Relaxed structures from a DFT study of these cases:
- S in place of one Nb atom 0.7 Å below the Si-terminated NbSi2(10-12) surface
- S in place of one Nb atom 1.2 Å below the Si-terminated NbSi2(10-12) surface
- S in place of one Nb atom 3.3 Å below the Si-terminated NbSi2(10-12) surface
- S in place of one Nb atom 4.1 Å below the Si-terminated NbSi2(10-12) surface

They can include metastable forms, forms that only their symmetry keeps from distorting, and reference structures, such as a clean host or a free molecule. Many lattices were held, and may come from another functional. Learned potentials proposed many of the starting structures, and made any amorphous part.

A slab (23 Nb, 1 S and 52 Si atoms), relaxed in rev-vdW-DF2 with the first 24 atoms held:
76
Lattice="9.6135 0 0 0 10.6258 0 0 0 23.9" pbc="T T F"
Si 1.15 6.619 5.537
Si 5.957 6.619 5.537
Si 3.553 10.208 5.5
Si 8.36 10.208 5.5
Si 2.403 2.51 5.987
Si 7.21 2.51 5.987
Si 3.657 5.579 6.362
Si 8.464 5.579 6.362
Nb 1.202 9.098 6.381
Nb 6.008 9.098 6.381
Nb 0 1.47 6.812
Nb 4.807 1.47 6.812
Nb 1.202 4.468 7.243
Nb 6.008 4.468 7.243
Si 3.657 7.987 7.262
Si 8.464 7.987 7.262
Si 2.403 0.43 7.637
Si 7.21 0.43 7.637
Si 3.553 3.358 8.124
Si 8.36 3.358 8.124
Si 1.15 6.947 8.087
Si 5.957 6.947 8.087
Si 0 9.874 8.573
Si 4.807 9.874 8.573
Si 1.253 2.304 8.926
Si 6.065 2.308 8.917
Nb 3.595 5.836 8.991
Nb 8.401 5.838 8.974
Nb 2.391 8.824 9.413
Nb 7.205 8.816 9.417
Nb 3.6 1.194 9.828
Nb 8.411 1.201 9.834
Si 1.235 4.712 9.834
Si 6.06 4.722 9.819
Si 9.611 7.803 10.237
Si 4.812 7.809 10.255
Si 1.136 0.09 10.708
Si 5.96 0.086 10.688
Si 3.55 3.681 10.665
Si 8.378 3.698 10.671
Si 2.365 6.613 11.149
Si 7.196 6.645 11.158
Nb 1.192 2.584 11.544
Nb 6.006 2.59 11.53
Si 3.641 9.684 11.558
Si 8.46 9.706 11.561
Nb 0.014 5.584 12.021
Nb 4.809 5.588 11.953
Si 3.66 1.478 12.427
Si 8.471 1.507 12.45
Nb 1.199 8.541 12.457
Nb 5.981 8.613 12.492
Si 2.445 4.522 12.848
Si 7.233 4.513 12.765
Si 5.928 0.517 13.182
Si 1.138 0.418 13.268
Si 3.516 7.455 13.252
Si 8.314 7.485 13.306
Si 4.752 3.45 13.677
Si 9.599 3.352 13.814
Si 6.182 6.413 14.083
Nb 3.572 9.967 14.116
Nb 8.398 9.97 14.14
Si 1.141 6.47 14.319
Nb 2.371 2.287 14.492
Nb 7.151 2.334 14.544
Nb 8.366 5.32 14.92
Si 1.207 9.18 15.118
Si 6.039 9.857 15.249
Si 4.754 7.864 15.287
Si 0.109 1.27 15.353
Si 4.775 1.426 15.355
Si 2.387 4.686 15.414
Si 5.987 4.401 15.621
Si 8.906 7.758 15.68
S 4.197 5.232 16.63

A slab (23 Nb, 1 S and 52 Si atoms), relaxed in rev-vdW-DF2 with the first 24 atoms held:
76
Lattice="9.6135 0 0 0 10.6258 0 0 0 23.9" pbc="T T F"
Si 1.15 6.619 5.537
Si 5.957 6.619 5.537
Si 3.553 10.208 5.5
Si 8.36 10.208 5.5
Si 2.403 2.51 5.987
Si 7.21 2.51 5.987
Si 3.657 5.579 6.362
Si 8.464 5.579 6.362
Nb 1.202 9.098 6.381
Nb 6.008 9.098 6.381
Nb 0 1.47 6.812
Nb 4.807 1.47 6.812
Nb 1.202 4.468 7.243
Nb 6.008 4.468 7.243
Si 3.657 7.987 7.262
Si 8.464 7.987 7.262
Si 2.403 0.43 7.637
Si 7.21 0.43 7.637
Si 3.553 3.358 8.124
Si 8.36 3.358 8.124
Si 1.15 6.947 8.087
Si 5.957 6.947 8.087
Si 0 9.874 8.573
Si 4.807 9.874 8.573
Si 1.255 2.304 8.92
Si 6.059 2.303 8.932
Nb 3.597 5.837 8.993
Nb 8.406 5.838 8.97
Nb 2.395 8.827 9.416
Nb 7.204 8.823 9.417
Nb 3.596 1.19 9.834
Nb 8.414 1.198 9.83
Si 1.26 4.711 9.827
Si 6.05 4.717 9.817
Si 0.012 7.806 10.247
Si 4.8 7.812 10.249
Si 8.357 3.683 10.65
Si 1.144 0.085 10.703
Si 5.944 0.099 10.707
Si 3.532 3.689 10.687
Si 7.181 6.651 11.118
Si 2.366 6.638 11.167
Nb 1.2 2.582 11.528
Nb 5.989 2.601 11.555
Si 3.63 9.676 11.595
Si 8.463 9.703 11.553
Nb 4.808 5.588 11.943
Nb 9.603 5.574 11.936
Si 3.671 1.472 12.435
Si 8.446 1.485 12.445
Nb 1.179 8.554 12.525
Nb 5.994 8.623 12.45
Si 7.239 4.524 12.757
Si 2.47 4.478 12.96
Si 1.119 0.468 13.228
Si 5.965 0.497 13.253
Si 8.315 7.48 13.263
Si 3.497 7.384 13.385
Si 9.591 3.33 13.729
Si 4.729 3.489 13.75
Si 6.195 6.452 14.026
Si 1.233 6.345 14.114
Nb 8.356 9.976 14.119
Nb 3.597 9.922 14.17
Nb 2.393 2.273 14.511
Nb 7.16 2.405 14.556
Nb 8.483 5.32 14.893
Si 6.001 9.435 15.186
Si 1.202 9.596 15.231
Si 4.873 1.302 15.341
Si 0.018 1.324 15.35
Si 4.683 7.456 15.519
Si 9.201 7.809 15.498
Si 1.22 4.273 15.601
Si 6.081 4.565 15.665
S 4.548 5.617 16.85

A slab (23 Nb, 1 S and 52 Si atoms), relaxed in rev-vdW-DF2 with the first 24 atoms held:
76
Lattice="9.6135 0 0 0 10.6258 0 0 0 23.9" pbc="T T F"
Si 1.15 6.619 5.537
Si 5.957 6.619 5.537
Si 3.553 10.208 5.5
Si 8.36 10.208 5.5
Si 2.403 2.51 5.987
Si 7.21 2.51 5.987
Si 3.657 5.579 6.362
Si 8.464 5.579 6.362
Nb 1.202 9.098 6.381
Nb 6.008 9.098 6.381
Nb 0 1.47 6.812
Nb 4.807 1.47 6.812
Nb 1.202 4.468 7.243
Nb 6.008 4.468 7.243
Si 3.657 7.987 7.262
Si 8.464 7.987 7.262
Si 2.403 0.43 7.637
Si 7.21 0.43 7.637
Si 3.553 3.358 8.124
Si 8.36 3.358 8.124
Si 1.15 6.947 8.087
Si 5.957 6.947 8.087
Si 0 9.874 8.573
Si 4.807 9.874 8.573
Si 1.255 2.303 8.923
Si 6.061 2.306 8.926
Nb 3.6 5.836 8.989
Nb 8.398 5.84 8.977
Nb 2.392 8.83 9.411
Nb 7.204 8.816 9.417
Nb 3.605 1.195 9.825
Nb 8.41 1.199 9.826
Si 1.247 4.706 9.83
Si 6.055 4.718 9.823
Si 9.61 7.802 10.236
Si 4.81 7.811 10.257
Si 1.137 0.1 10.698
Si 5.954 0.083 10.697
Si 3.538 3.692 10.688
Si 8.369 3.689 10.657
Si 2.35 6.626 11.134
Si 7.185 6.648 11.163
Nb 1.205 2.59 11.537
Nb 6.009 2.593 11.543
Si 3.638 9.692 11.556
Si 8.457 9.695 11.556
Nb 4.809 5.592 11.949
Nb 9.605 5.583 11.971
Si 3.676 1.495 12.426
Si 8.486 1.475 12.422
Nb 1.194 8.582 12.441
Nb 5.946 8.578 12.546
Si 7.238 4.52 12.781
Si 2.448 4.511 12.938
Si 1.169 0.446 13.248
Si 5.966 0.497 13.192
Si 3.463 7.435 13.277
Si 8.29 7.464 13.33
Si 4.755 3.505 13.721
Si 0.026 3.292 13.816
Si 1.173 6.506 14.122
Nb 3.582 9.969 14.107
Nb 8.407 9.968 14.123
Si 6.109 6.371 14.172
Nb 2.452 2.333 14.546
Nb 7.23 2.33 14.516
Nb 8.464 5.307 14.945
Si 1.223 9.292 15.154
Si 6.061 9.699 15.221
Si 0.117 1.228 15.341
Si 4.891 1.308 15.303
Si 4.652 7.828 15.365
Si 1.312 4.559 15.522
Si 6.111 4.36 15.596
Si 9.043 7.776 15.65
S 2.949 3.765 16.578

A slab (23 Nb, 1 S and 52 Si atoms), relaxed in rev-vdW-DF2 with the first 24 atoms held:
76
Lattice="9.6135 0 0 0 10.6258 0 0 0 23.9" pbc="T T F"
Si 1.15 6.619 5.537
Si 5.957 6.619 5.537
Si 3.553 10.208 5.5
Si 8.36 10.208 5.5
Si 2.403 2.51 5.987
Si 7.21 2.51 5.987
Si 3.657 5.579 6.362
Si 8.464 5.579 6.362
Nb 1.202 9.098 6.381
Nb 6.008 9.098 6.381
Nb 0 1.47 6.812
Nb 4.807 1.47 6.812
Nb 1.202 4.468 7.243
Nb 6.008 4.468 7.243
Si 3.657 7.987 7.262
Si 8.464 7.987 7.262
Si 2.403 0.43 7.637
Si 7.21 0.43 7.637
Si 3.553 3.358 8.124
Si 8.36 3.358 8.124
Si 1.15 6.947 8.087
Si 5.957 6.947 8.087
Si 0 9.874 8.573
Si 4.807 9.874 8.573
Si 1.254 2.301 8.915
Si 6.055 2.306 8.93
Nb 3.593 5.837 8.975
Nb 8.398 5.832 8.972
Nb 2.394 8.819 9.416
Nb 7.199 8.826 9.414
Nb 8.41 1.201 9.826
Si 1.246 4.717 9.826
Si 6.046 4.724 9.82
Nb 3.603 1.198 9.851
Si 4.795 7.794 10.231
Si 9.607 7.791 10.217
Si 1.137 0.087 10.717
Si 5.926 0.087 10.696
Si 3.538 3.68 10.71
Si 8.347 3.7 10.677
Si 7.188 6.622 11.14
Si 2.395 6.603 11.182
Nb 1.189 2.574 11.488
Nb 5.988 2.588 11.56
Si 3.658 9.701 11.575
Si 8.476 9.682 11.576
Nb 0.007 5.602 11.968
Nb 4.811 5.587 11.98
Si 8.437 1.461 12.391
Nb 1.188 8.578 12.389
Nb 6.002 8.568 12.421
Si 3.503 1.528 12.571
Si 2.385 4.532 12.847
Si 7.202 4.56 12.792
Si 5.966 0.429 13.201
Si 1.312 0.457 13.332
Si 3.55 7.459 13.311
Si 8.349 7.475 13.254
Si 9.602 3.34 13.66
Si 4.798 3.342 13.772
Nb 3.635 9.916 14.165
Nb 8.374 9.942 14.177
Si 6.051 6.445 14.274
Si 1.212 6.526 14.257
Nb 7.249 2.359 14.456
Nb 8.47 5.277 14.906
Nb 3.645 5.324 14.951
Si 1.221 9.021 14.978
Si 6.046 8.95 15.069
Si 0.007 1.363 15.232
Si 5.493 0.754 15.509
Si 1.383 4.199 15.562
Si 6.022 4.407 15.705
Si 4.064 7.705 15.728
Si 8.651 7.719 15.662
S 1.322 2.248 16.688

A slab (23 Nb, 1 S and 52 Si atoms), relaxed in rev-vdW-DF2 with the first 24 atoms held:
76
Lattice="9.6135 0 0 0 10.6258 0 0 0 23.9" pbc="T T F"
Si 1.15 6.619 5.537
Si 5.957 6.619 5.537
Si 3.553 10.208 5.5
Si 8.36 10.208 5.5
Si 2.403 2.51 5.987
Si 7.21 2.51 5.987
Si 3.657 5.579 6.362
Si 8.464 5.579 6.362
Nb 1.202 9.098 6.381
Nb 6.008 9.098 6.381
Nb 0 1.47 6.812
Nb 4.807 1.47 6.812
Nb 1.202 4.468 7.243
Nb 6.008 4.468 7.243
Si 3.657 7.987 7.262
Si 8.464 7.987 7.262
Si 2.403 0.43 7.637
Si 7.21 0.43 7.637
Si 3.553 3.358 8.124
Si 8.36 3.358 8.124
Si 1.15 6.947 8.087
Si 5.957 6.947 8.087
Si 0 9.874 8.573
Si 4.807 9.874 8.573
Si 1.259 2.308 8.923
Si 6.057 2.308 8.931
Nb 3.598 5.836 8.975
Nb 8.4 5.834 8.974
Nb 2.4 8.816 9.418
Nb 7.199 8.828 9.412
Nb 8.41 1.206 9.83
Si 1.249 4.722 9.822
Si 6.054 4.727 9.825
Nb 3.6 1.196 9.855
Si 4.802 7.801 10.231
Si 9.598 7.804 10.209
Si 1.144 0.091 10.674
Si 5.932 0.092 10.701
Si 3.549 3.687 10.709
Si 8.352 3.702 10.679
Si 7.184 6.631 11.149
Si 2.4 6.603 11.165
Nb 1.194 2.572 11.526
Nb 5.995 2.589 11.568
Si 3.666 9.703 11.6
Si 8.472 9.703 11.564
Nb 0.003 5.611 11.943
Nb 4.823 5.599 11.975
Si 8.429 1.501 12.407
Nb 1.19 8.56 12.388
Nb 6.001 8.587 12.425
Si 3.529 1.532 12.535
Si 2.39 4.561 12.825
Si 7.215 4.564 12.797
Si 1.258 0.408 13.167
Si 5.924 0.461 13.223
Si 8.364 7.466 13.244
Si 3.551 7.483 13.304
Si 0.077 3.34 13.766
Si 4.83 3.375 13.757
Si 1.21 6.466 14.19
Nb 8.363 9.936 14.15
Si 6.014 6.414 14.284
Nb 3.534 9.994 14.259
Nb 7.298 2.37 14.52
Nb 8.461 5.286 14.923
Nb 3.623 5.325 14.955
Si 1.115 8.836 14.99
Si 6.003 8.889 15.07
Si 0.136 1.222 15.19
Si 5.735 0.632 15.584
Si 5.989 4.364 15.729
Si 1.247 4.631 15.749
Si 3.917 7.721 15.736
Si 8.463 7.735 15.674
S 2.238 1.047 15.82

A slab (23 Nb, 1 S and 52 Si atoms), relaxed in rev-vdW-DF2 with the first 24 atoms held:
76
Lattice="9.6135 0 0 0 10.6258 0 0 0 23.9" pbc="T T F"
Si 1.15 6.619 5.537
Si 5.957 6.619 5.537
Si 3.553 10.208 5.5
Si 8.36 10.208 5.5
Si 2.403 2.51 5.987
Si 7.21 2.51 5.987
Si 3.657 5.579 6.362
Si 8.464 5.579 6.362
Nb 1.202 9.098 6.381
Nb 6.008 9.098 6.381
Nb 0 1.47 6.812
Nb 4.807 1.47 6.812
Nb 1.202 4.468 7.243
Nb 6.008 4.468 7.243
Si 3.657 7.987 7.262
Si 8.464 7.987 7.262
Si 2.403 0.43 7.637
Si 7.21 0.43 7.637
Si 3.553 3.358 8.124
Si 8.36 3.358 8.124
Si 1.15 6.947 8.087
Si 5.957 6.947 8.087
Si 0 9.874 8.573
Si 4.807 9.874 8.573
Si 1.256 2.303 8.92
Si 6.06 2.304 8.927
Nb 3.594 5.836 8.975
Nb 8.402 5.833 8.975
Nb 2.393 8.819 9.412
Nb 7.197 8.827 9.412
Nb 3.601 1.197 9.846
Nb 8.414 1.205 9.838
Si 1.246 4.722 9.824
Si 6.056 4.722 9.82
Si 4.793 7.794 10.227
Si 9.61 7.798 10.224
Si 1.14 0.089 10.724
Si 5.926 0.092 10.701
Si 3.538 3.68 10.706
Si 8.353 3.697 10.682
Si 7.19 6.627 11.144
Si 2.387 6.612 11.17
Nb 1.186 2.586 11.5
Nb 5.98 2.59 11.55
Si 3.664 9.702 11.57
Si 8.479 9.687 11.563
Nb 4.82 5.594 11.948
Nb 0.011 5.601 11.962
Si 8.448 1.481 12.431
Nb 1.18 8.583 12.414
Nb 6.006 8.569 12.412
Si 3.514 1.53 12.555
Si 7.201 4.539 12.795
Si 2.399 4.551 12.819
Si 5.982 0.422 13.218
Si 1.344 0.476 13.316
Si 8.334 7.443 13.274
Si 3.538 7.453 13.305
Si 0.051 3.329 13.751
Si 4.802 3.339 13.757
Nb 8.34 9.909 14.129
Si 1.225 6.461 14.224
Nb 3.617 9.922 14.157
Si 5.98 6.448 14.258
Nb 7.224 2.345 14.505
Nb 8.428 5.29 14.937
Nb 3.625 5.276 14.993
Si 1.22 9.014 15.045
Si 0.006 1.251 15.136
Si 6.025 9.038 15.064
Si 5.263 0.897 15.452
Si 6.047 4.42 15.676
Si 4.102 7.697 15.712
Si 8.794 7.744 15.663
Si 1.064 4.582 15.82
S 2.712 3.901 16.873

A slab (23 Nb, 1 S and 52 Si atoms), relaxed in rev-vdW-DF2 with the first 24 atoms held:
76
Lattice="9.6135 0 0 0 10.6258 0 0 0 23.9" pbc="T T F"
Si 1.15 6.619 5.537
Si 5.957 6.619 5.537
Si 3.553 10.208 5.5
Si 8.36 10.208 5.5
Si 2.403 2.51 5.987
Si 7.21 2.51 5.987
Si 3.657 5.579 6.362
Si 8.464 5.579 6.362
Nb 1.202 9.098 6.381
Nb 6.008 9.098 6.381
Nb 0 1.47 6.812
Nb 4.807 1.47 6.812
Nb 1.202 4.468 7.243
Nb 6.008 4.468 7.243
Si 3.657 7.987 7.262
Si 8.464 7.987 7.262
Si 2.403 0.43 7.637
Si 7.21 0.43 7.637
Si 3.553 3.358 8.124
Si 8.36 3.358 8.124
Si 1.15 6.947 8.087
Si 5.957 6.947 8.087
Si 0 9.874 8.573
Si 4.807 9.874 8.573
Si 1.254 2.306 8.941
Si 6.061 2.306 8.934
Nb 3.588 5.833 8.981
Nb 8.384 5.825 8.972
Nb 2.394 8.821 9.389
Nb 7.199 8.816 9.412
Nb 3.603 1.213 9.831
Si 6.034 4.713 9.832
Nb 8.424 1.196 9.851
Si 1.245 4.723 9.851
Si 0.04 7.78 10.146
Si 4.772 7.813 10.221
Si 1.21 0.124 10.708
Si 5.869 0.089 10.725
Si 3.538 3.703 10.695
Si 8.361 3.722 10.706
Si 7.146 6.609 11.141
Si 2.337 6.717 11.12
Si 8.206 9.801 11.545
Nb 1.201 2.595 11.574
Nb 6.014 2.587 11.554
Si 3.595 9.684 11.579
Nb 4.771 5.614 11.977
Nb 9.58 5.693 12.008
Si 3.663 1.483 12.439
Nb 5.949 8.566 12.436
Si 8.478 1.501 12.456
S 0.252 8.298 12.507
Si 7.16 4.548 12.819
Si 2.372 4.571 12.807
Si 5.986 0.4 13.329
Si 3.496 7.475 13.315
Si 1.242 0.347 13.359
Si 7.959 7.314 13.467
Si 4.789 3.327 13.799
Si 9.606 3.348 13.817
Nb 8.404 9.844 14.123
Nb 3.604 9.93 14.15
Si 1.177 6.312 14.438
Si 5.868 6.435 14.377
Nb 2.394 2.341 14.517
Nb 7.205 2.332 14.512
Si 1.333 8.814 14.749
Nb 3.578 5.287 14.953
Nb 8.382 5.275 14.985
Si 6.005 9.012 15.111
Si 0.03 1.324 15.267
Si 4.869 1.294 15.325
Si 5.949 4.334 15.719
Si 4.03 7.732 15.738
Si 8.862 7.746 15.703
Si 1.14 4.285 15.789

A slab (23 Nb, 1 S and 52 Si atoms), relaxed in rev-vdW-DF2 with the first 24 atoms held:
76
Lattice="9.6135 0 0 0 10.6258 0 0 0 23.9" pbc="T T F"
Si 1.15 6.619 5.537
Si 5.957 6.619 5.537
Si 3.553 10.208 5.5
Si 8.36 10.208 5.5
Si 2.403 2.51 5.987
Si 7.21 2.51 5.987
Si 3.657 5.579 6.362
Si 8.464 5.579 6.362
Nb 1.202 9.098 6.381
Nb 6.008 9.098 6.381
Nb 0 1.47 6.812
Nb 4.807 1.47 6.812
Nb 1.202 4.468 7.243
Nb 6.008 4.468 7.243
Si 3.657 7.987 7.262
Si 8.464 7.987 7.262
Si 2.403 0.43 7.637
Si 7.21 0.43 7.637
Si 3.553 3.358 8.124
Si 8.36 3.358 8.124
Si 1.15 6.947 8.087
Si 5.957 6.947 8.087
Si 0 9.874 8.573
Si 4.807 9.874 8.573
Si 1.242 2.29 8.945
Si 6.054 2.303 8.933
Nb 3.584 5.834 8.984
Nb 8.408 5.833 8.965
Nb 2.4 8.832 9.372
Nb 7.212 8.815 9.432
Nb 3.602 1.202 9.832
Nb 8.41 1.19 9.839
Si 1.254 4.72 9.835
Si 6.052 4.717 9.818
Si 4.766 7.806 10.213
Si 0.076 7.769 10.347
Si 1.142 0.05 10.738
Si 5.935 0.09 10.73
Si 3.535 3.696 10.676
Si 8.353 3.693 10.689
Si 7.205 6.629 11.141
Si 2.278 6.771 11.157
Nb 6 2.594 11.546
Nb 1.195 2.567 11.572
Si 3.618 9.682 11.572
Si 8.514 9.679 11.557
Nb 4.783 5.608 11.945
Nb 9.598 5.579 11.976
Si 3.656 1.47 12.435
Si 8.432 1.488 12.425
Nb 5.982 8.569 12.373
Si 2.384 4.539 12.778
Si 7.175 4.559 12.797
Si 3.525 7.465 13.228
Si 1.17 0.426 13.284
Si 5.974 0.403 13.296
Si 8.266 7.445 13.296
Si 4.784 3.327 13.805
Si 9.603 3.361 13.809
Nb 8.394 9.926 14.106
Si 1.183 6.399 14.229
Si 5.951 6.499 14.225
Nb 3.553 9.906 14.155
Nb 7.201 2.343 14.507
Nb 2.393 2.359 14.511
S 1.176 8.834 14.64
Nb 3.581 5.329 14.904
Nb 8.372 5.336 14.95
Si 6.008 8.993 15.014
Si 4.855 1.28 15.308
Si 0.021 1.246 15.357
Si 1.139 4.408 15.731
Si 5.974 4.413 15.67
Si 4.056 7.715 15.664
Si 8.158 7.845 15.799
Si 0.168 9.6 16.52

A slab (23 Nb, 1 S and 52 Si atoms), relaxed in rev-vdW-DF2 with the first 24 atoms held:
76
Lattice="9.6135 0 0 0 10.6258 0 0 0 23.9" pbc="T T F"
Si 1.15 6.619 5.537
Si 5.957 6.619 5.537
Si 3.553 10.208 5.5
Si 8.36 10.208 5.5
Si 2.403 2.51 5.987
Si 7.21 2.51 5.987
Si 3.657 5.579 6.362
Si 8.464 5.579 6.362
Nb 1.202 9.098 6.381
Nb 6.008 9.098 6.381
Nb 0 1.47 6.812
Nb 4.807 1.47 6.812
Nb 1.202 4.468 7.243
Nb 6.008 4.468 7.243
Si 3.657 7.987 7.262
Si 8.464 7.987 7.262
Si 2.403 0.43 7.637
Si 7.21 0.43 7.637
Si 3.553 3.358 8.124
Si 8.36 3.358 8.124
Si 1.15 6.947 8.087
Si 5.957 6.947 8.087
Si 0 9.874 8.573
Si 4.807 9.874 8.573
Si 1.25 2.298 8.941
Si 6.056 2.307 8.934
Nb 3.584 5.829 8.964
Nb 8.4 5.839 8.967
Nb 2.406 8.817 9.393
Nb 7.213 8.818 9.439
Nb 3.612 1.21 9.827
Nb 8.413 1.195 9.843
Si 1.245 4.724 9.821
Si 6.034 4.719 9.816
Si 4.78 7.795 10.212
Si 0.068 7.768 10.374
Si 1.149 0.062 10.687
Si 5.943 0.097 10.733
Si 3.529 3.701 10.672
Si 8.335 3.694 10.675
Si 7.161 6.619 11.134
Si 2.291 6.721 11.111
Nb 5.983 2.593 11.549
Si 3.66 9.722 11.534
Nb 1.188 2.587 11.569
Si 8.492 9.699 11.603
Nb 9.564 5.545 11.949
Nb 4.763 5.606 11.951
Si 3.643 1.47 12.438
Si 8.418 1.502 12.438
Nb 5.962 8.57 12.41
Si 2.384 4.577 12.802
Si 7.157 4.577 12.801
Si 1.07 0.429 13.131
Si 8.307 7.515 13.196
Si 5.95 0.398 13.341
Si 3.692 7.388 13.405
S 1.642 8.289 13.461
Si 9.589 3.382 13.737
Si 4.759 3.327 13.794
Nb 3.517 9.921 14.165
Nb 8.325 10.013 14.204
Si 1.197 6.239 14.325
Si 6.022 6.498 14.277
Nb 2.36 2.304 14.529
Nb 7.171 2.375 14.511
Nb 8.425 5.357 14.935
Nb 3.616 5.283 14.973
Si 6.027 9.039 15.101
Si 4.866 1.321 15.34
Si 1.176 10.358 15.403
Si 9.479 1.7 15.549
Si 8.562 7.822 15.583
Si 5.982 4.429 15.682
Si 1.115 4.226 15.805
Si 4.18 7.693 15.79

A slab (23 Nb, 1 S and 52 Si atoms), relaxed in rev-vdW-DF2 with the first 24 atoms held:
76
Lattice="9.6135 0 0 0 10.6258 0 0 0 23.9" pbc="T T F"
Si 1.15 6.619 5.537
Si 5.957 6.619 5.537
Si 3.553 10.208 5.5
Si 8.36 10.208 5.5
Si 2.403 2.51 5.987
Si 7.21 2.51 5.987
Si 3.657 5.579 6.362
Si 8.464 5.579 6.362
Nb 1.202 9.098 6.381
Nb 6.008 9.098 6.381
Nb 0 1.47 6.812
Nb 4.807 1.47 6.812
Nb 1.202 4.468 7.243
Nb 6.008 4.468 7.243
Si 3.657 7.987 7.262
Si 8.464 7.987 7.262
Si 2.403 0.43 7.637
Si 7.21 0.43 7.637
Si 3.553 3.358 8.124
Si 8.36 3.358 8.124
Si 1.15 6.947 8.087
Si 5.957 6.947 8.087
Si 0 9.874 8.573
Si 4.807 9.874 8.573
Si 6.054 2.299 8.936
Nb 3.592 5.828 8.971
Nb 8.395 5.838 8.969
Si 1.208 2.259 9.08
Nb 2.383 8.831 9.41
Nb 7.192 8.814 9.41
Nb 3.616 1.176 9.84
Nb 8.395 1.194 9.845
Si 1.248 4.699 9.806
Si 6.049 4.702 9.827
Si 4.791 7.801 10.211
Si 9.61 7.8 10.206
Si 3.541 3.675 10.638
Si 8.295 3.716 10.634
Si 5.944 0.082 10.738
Si 1.18 0.219 10.716
Si 2.379 6.638 11.117
Si 7.187 6.611 11.15
Si 8.462 9.664 11.545
Nb 5.988 2.588 11.57
Si 3.637 9.676 11.568
Nb 0.01 5.604 11.983
Nb 4.802 5.575 11.975
Si 8.317 1.397 12.423
S 1.055 3.116 12.449
Nb 5.98 8.543 12.413
Nb 1.177 8.575 12.402
Si 3.708 1.406 12.484
Si 7.223 4.535 12.841
Si 2.462 4.801 12.859
Si 8.323 7.439 13.276
Si 3.531 7.457 13.288
Si 5.96 0.361 13.364
Si 1.246 0.285 13.462
Si 4.776 3.344 13.804
Nb 8.379 9.904 14.118
Nb 3.603 9.892 14.178
Si 1.142 6.476 14.306
Si 5.985 6.477 14.311
Si 9.546 3.295 14.356
Nb 7.192 2.323 14.522
Nb 2.381 2.322 14.562
Nb 3.61 5.312 15.01
Nb 8.383 5.366 15.015
Si 6.039 8.922 15.049
Si 1.238 8.903 15.051
Si 4.83 1.357 15.333
Si 0.084 1.168 15.408
Si 5.984 4.383 15.703
Si 3.957 7.73 15.694
Si 8.674 7.803 15.691
Si 1.249 4.566 15.878

A slab (23 Nb, 1 S and 52 Si atoms), relaxed in rev-vdW-DF2 with the first 24 atoms held:
76
Lattice="9.6135 0 0 0 10.6258 0 0 0 23.9" pbc="T T F"
Si 1.15 6.619 5.537
Si 5.957 6.619 5.537
Si 3.553 10.208 5.5
Si 8.36 10.208 5.5
Si 2.403 2.51 5.987
Si 7.21 2.51 5.987
Si 3.657 5.579 6.362
Si 8.464 5.579 6.362
Nb 1.202 9.098 6.381
Nb 6.008 9.098 6.381
Nb 0 1.47 6.812
Nb 4.807 1.47 6.812
Nb 1.202 4.468 7.243
Nb 6.008 4.468 7.243
Si 3.657 7.987 7.262
Si 8.464 7.987 7.262
Si 2.403 0.43 7.637
Si 7.21 0.43 7.637
Si 3.553 3.358 8.124
Si 8.36 3.358 8.124
Si 1.15 6.947 8.087
Si 5.957 6.947 8.087
Si 0 9.874 8.573
Si 4.807 9.874 8.573
Si 6.062 2.306 8.923
Si 1.188 2.241 8.987
Nb 3.594 5.836 8.968
Nb 8.412 5.834 8.971
Nb 2.397 8.838 9.42
Nb 7.205 8.815 9.421
Nb 8.398 1.189 9.829
Si 6.081 4.707 9.831
Nb 3.593 1.194 9.892
Si 1.269 4.681 9.851
Si 0.004 7.803 10.211
Si 4.808 7.798 10.214
Si 3.605 3.747 10.633
Si 1.079 0.09 10.707
Si 5.962 0.073 10.738
Si 8.409 3.685 10.695
Si 2.396 6.649 11.136
Si 7.2 6.617 11.144
Nb 6.019 2.589 11.543
Si 3.668 9.626 11.585
Si 8.463 9.677 11.584
S 1.913 1.973 11.877
Nb 0.025 5.645 11.962
Nb 4.815 5.611 11.973
Si 8.365 1.472 12.385
Nb 6.005 8.538 12.413
Nb 1.189 8.578 12.419
Si 4.017 1.29 12.558
Si 2.358 4.606 12.777
Si 7.221 4.573 12.778
Si 3.536 7.441 13.292
Si 8.358 7.451 13.293
Si 6.115 0.3 13.492
Si 0.061 3.494 13.635
Si 1.288 0.132 13.77
Si 4.85 3.385 13.777
Nb 3.677 9.889 14.199
Nb 8.453 9.911 14.152
Si 1.207 6.443 14.3
Si 6.011 6.452 14.301
Nb 2.441 2.36 14.353
Nb 7.252 2.394 14.473
Nb 3.619 5.289 14.956
Nb 8.427 5.299 14.954
Si 6.086 8.839 15.069
Si 0.049 1.552 15.193
Si 1.271 8.765 15.161
Si 4.871 1.418 15.324
Si 1.19 4.348 15.681
Si 6.01 4.387 15.711
Si 3.896 7.698 15.704
Si 8.644 7.725 15.716
